Y2AlIr3 (R-3m)

This crystal was modelled from Y2FeCo3 (R-3m; itself a constructed crystal) by replacing Fe by Al, then replacing Co by Ir.

Method
r2SCAN: meta-GGA DFT (VASP), gave the structure
PBEsol: plane-wave DFT (VASP), relaxed for itself
MACE-MPA-0: machine-learned potential, relaxed for itself

Computing times, on virtual CPUs of a shared Intel Xeon server
Method | k-points | One run
r2SCAN (VASP) | 9×9×9 | 2.2 min on 8 CPUs
PBEsol (VASP) | 9×9×9 | 84 s on 2 CPUs
revTPSS (VASP) | 9×9×9 | 5.6 min on 4 CPUs
MACE-MPA-0 | n/a | under 1 s on 1 CPU
One run is the wall time to compute the 6-atom cell from scratch, at fixed geometry with those k-points, plus any analysis of its bands, orbitals and charges, which differs between methods.

Optical values are for the mean permittivity over polarisations, from direct transitions, broadened by 0.1 eV or more, and lack excitons, local fields and phonons. They have a k-mesh of their own (14×14×14), which can leave them a few per cent off. Free electrons have Gaussian fillings of 0.2 eV here, and an assumed damping of 0.1 eV. In tests on known metals, the reflectance of orange or red light was typically 5 points off, but up to 30 in coloured ones such as copper and gold. In tests on known crystals, the index and extinction at 193 nm were typically 0.1 off, and at times 0.6. The density of states is a broadened average over interpolated bands, and can be 20% or more from the value at the Fermi level itself.

Structure
data_Y2AlIr3
_symmetry_space_group_name_H-M 'R-3m'
_symmetry_Int_Tables_number 166
_cell_length_a 5.577
_cell_length_b 5.577
_cell_length_c 11.936
_cell_angle_alpha 90
_cell_angle_beta 90
_cell_angle_gamma 120
loop_
_atom_site_label
_atom_site_fract_x
_atom_site_fract_y
_atom_site_fract_z
Al1 0 0 0
Ir1 0 0.5 0.5
Y1 0 0 0.3726

Properties
Formation energy (eV/atom): r2SCAN gives −1.015, PBEsol gives −0.904, MACE-MPA-0 gives −0.895
Volume per atom (Å³): r2SCAN gives 17.86, PBEsol gives 17.50, MACE-MPA-0 gives 18.28
Reflectance at 589 nm (%): r2SCAN gives 51.8, PBEsol gives 53.2
Refractive index at 589 nm: r2SCAN gives 3.31, PBEsol gives 3.48
Extinction coefficient at 193 nm: r2SCAN gives 1.84, PBEsol gives 1.86
Bulk modulus (GPa): MACE-MPA-0 gives 146
Density of states within 0.4 eV of E_F (states/eV per atom): r2SCAN gives 0.55, PBEsol gives 0.60

It has no band gap in r2SCAN.

Stability
At 0 K, MACE-MPA-0 finds no imaginary vibration in a supercell of 48 atoms.